Relaxed crystal structures

PbGe5Te6 (P3m1), relaxed in r2SCAN+rVV10:
{"group": "P3m1", "cell": {"a": 4.227, "c": 21.912}, "sites": [["Pb", "1a", 0, 0, 0], ["Te", "1b", "1/3", "2/3", 0.0824], ["Ge", "1c", "2/3", "1/3", 0.1751], ["Te", "1a", 0, 0, 0.2413], ["Ge", "1b", "1/3", "2/3", 0.3358], ["Te", "1c", "2/3", "1/3", 0.402], ["Ge", "1a", 0, 0, 0.4969], ["Te", "1b", "1/3", "2/3", 0.5631], ["Ge", "1c", "2/3", "1/3", 0.658], ["Te", "1a", 0, 0, 0.7242], ["Ge", "1b", "1/3", "2/3", 0.8187], ["Te", "1c", "2/3", "1/3", 0.8846]]}

PbGeTeO6 (P312), relaxed in r2SCAN+rVV10:
{"group": "P312", "cell": {"a": 5.092, "c": 5.435}, "sites": [["Pb", "1a", 0, 0, 0], ["Ge", "1d", "1/3", "2/3", 0.5], ["Te", "1f", "2/3", "1/3", 0.5], ["O", "6l", 0.0044, 0.3843, 0.3023]]}

PbGe5Te6 (P3m1), relaxed in r2SCAN+rVV10:
{"group": "P3m1", "cell": {"a": 4.194, "c": 22.653}, "sites": [["Pb", "1a", 0, 0, 0], ["Te", "1b", "1/3", "2/3", 0.0802], ["Ge", "1c", "2/3", "1/3", 0.1702], ["Te", "1a", 0, 0, 0.2352], ["Ge", "1c", "2/3", "1/3", 0.3371], ["Te", "1b", "1/3", "2/3", 0.4024], ["Ge", "1a", 0, 0, 0.4964], ["Te", "1c", "2/3", "1/3", 0.5609], ["Ge", "1b", "1/3", "2/3", 0.6538], ["Te", "1a", 0, 0, 0.7187], ["Ge", "1b", "1/3", "2/3", 0.8208], ["Te", "1c", "2/3", "1/3", 0.8858]]}

PbGe4SiTe6 (P3m1), relaxed in r2SCAN+rVV10:
{"group": "P3m1", "cell": {"a": 4.204, "c": 21.855}, "sites": [["Pb", "1a", 0, 0, 0], ["Te", "1b", "1/3", "2/3", 0.0831], ["Ge", "1c", "2/3", "1/3", 0.1765], ["Te", "1a", 0, 0, 0.2433], ["Ge", "1b", "1/3", "2/3", 0.3385], ["Te", "1c", "2/3", "1/3", 0.4059], ["Si", "1a", 0, 0, 0.4942], ["Te", "1b", "1/3", "2/3", 0.5575], ["Ge", "1c", "2/3", "1/3", 0.6542], ["Te", "1a", 0, 0, 0.7208], ["Ge", "1b", "1/3", "2/3", 0.8164], ["Te", "1c", "2/3", "1/3", 0.8827]]}

SiTe (R3m), no spin, relaxed in r2SCAN+rVV10:
{"group": "R3m", "cell": {"a": 4.066, "c": 10.368}, "sites": [["Si", "3a", 0, 0, 0.528], ["Te", "3a", 0, 0, -0.0009]]}

PbSb2Te4 (R-3m), relaxed in r2SCAN+rVV10:
{"group": "R-3m", "cell": {"a": 4.363, "c": 42.299}, "sites": [["Pb", "3a", 0, 0, 0], ["Sb", "6c", 0, 0, 0.4265], ["Te", "6c", 0, 0, 0.132], ["Te", "6c", 0, 0, 0.2862]]}

PbGe5Te6 (Cm), relaxed in r2SCAN+rVV10:
{"group": "Cm", "cell": {"a": 7.34, "b": 12.725, "c": 7.767, "beta": 108.55}, "sites": [["Pb", "2a", 0.007, 0.5, 0.022], ["Ge", "4b", 0.0124, 0.1665, 0.0465], ["Ge", "2a", 0.0127, 0, 0.5326], ["Ge", "4b", 0.0069, 0.3365, 0.5328], ["Te", "2a", 0.2293, 0, 0.2476], ["Te", "4b", 0.2578, 0.3235, 0.2476], ["Te", "2a", 0.7483, 0, 0.7306], ["Te", "4b", 0.7386, 0.3306, 0.7253]]}

PbGe5Te6 (P3m1), relaxed in r2SCAN+rVV10:
{"group": "P3m1", "cell": {"a": 4.087, "c": 24.362}, "sites": [["Pb", "1a", 0, 0, 0], ["Te", "1b", "1/3", "2/3", 0.0739], ["Ge", "1c", "2/3", "1/3", 0.166], ["Te", "1a", 0, 0, 0.2253], ["Te", "1b", "1/3", "2/3", 0.3564], ["Ge", "1c", "2/3", "1/3", 0.4158], ["Ge", "1a", 0, 0, 0.4909], ["Te", "1b", "1/3", "2/3", 0.5507], ["Te", "1c", "2/3", "1/3", 0.6838], ["Ge", "1a", 0, 0, 0.743], ["Ge", "1b", "1/3", "2/3", 0.8177], ["Te", "1c", "2/3", "1/3", 0.8776]]}

GeTe (R-3m), no spin, relaxed in r2SCAN+rVV10:
{"group": "R-3m", "cell": {"a": 4.016, "c": 24.468}, "sites": [["Te", "6c", 0, 0, 0.0977], ["Ge", "6c", 0, 0, 0.3707]]}

Pb2Ge7Te9 (P31m), relaxed in r2SCAN+rVV10:
{"group": "P31m", "cell": {"a": 7.366, "c": 11.065}, "sites": [["Pb", "2b", "1/3", "2/3", 0], ["Ge", "1a", 0, 0, 0.0276], ["Te", "3c", 0.3189, 0, 0.1605], ["Ge", "3c", 0.6684, 0, 0.3457], ["Te", "1a", 0, 0, 0.4754], ["Te", "2b", "1/3", "2/3", 0.476], ["Ge", "3c", 0.3405, 0, 0.6612], ["Te", "3c", 0.6711, 0, 0.7909]]}

GeTe (R3m), no spin, relaxed in r2SCAN+rVV10:
{"group": "R3m", "cell": {"a": 4.172, "c": 10.818}, "sites": [["Ge", "3a", 0, 0, 0], ["Te", "3a", 0, 0, 0.4676]]}

Pb2Ge10Te11I2 (R-3m), no spin, relaxed in r2SCAN+rVV10:
{"group": "R-3m", "cell": {"a": 4.249, "c": 136.561}, "sites": [["Te", "3a", 0, 0, 0], ["Ge", "6c", 0, 0, 0.3209], ["Te", "6c", 0, 0, 0.3582], ["Ge", "6c", 0, 0, 0.0373], ["Te", "6c", 0, 0, 0.2836], ["Ge", "6c", 0, 0, 0.3955], ["Te", "6c", 0, 0, 0.0746], ["Ge", "6c", 0, 0, 0.2463], ["Te", "6c", 0, 0, 0.4328], ["Ge", "6c", 0, 0, 0.1118], ["Te", "6c", 0, 0, 0.2092], ["Pb", "6c", 0, 0, 0.4726], ["I", "6c", 0, 0, 0.1543]]}

Pb2Ge10Te11I2 (Cm), relaxed in r2SCAN+rVV10:
{"group": "Cm", "cell": {"a": 7.638, "b": 4.245, "c": 45.182, "beta": 92.27}, "sites": [["Te", "2a", 0, 0, 0], ["Ge", "2a", 0.7247, 0, 0.038], ["Te", "2a", 0.3587, 0, 0.0749], ["Ge", "2a", 0.0833, 0, 0.1128], ["Te", "2a", 0.717, 0, 0.1497], ["Ge", "2a", 0.4413, 0, 0.1876], ["Te", "2a", 0.0745, 0, 0.2246], ["Ge", "2a", 0.7972, 0, 0.2623], ["Te", "2a", 0.4282, 0, 0.2996], ["Ge", "2a", 0.1434, 0, 0.3368], ["Te", "2a", 0.776, 0, 0.374], ["Pb", "2a", 0.471, 0, 0.4192], ["I", "2a", 0.1354, 0, 0.4636], ["I", "2a", 0.8244, 0, 0.5369], ["Pb", "2a", 0.5253, 0, 0.5821], ["Te", "2a", 0.1968, 0, 0.6264], ["Ge", "2a", 0.9166, 0, 0.6642], ["Te", "2a", 0.5612, 0, 0.7006], ["Ge", "2a", 0.2864, 0, 0.7388], ["Te", "2a", 0.9226, 0, 0.7755], ["Ge", "2a", 0.6475, 0, 0.8135], ["Te", "2a", 0.2821, 0, 0.8503], ["Ge", "2a", 0.0069, 0, 0.8883], ["Te", "2a", 0.6411, 0, 0.9251], ["Ge", "2a", 0.3659, 0, 0.9631]]}
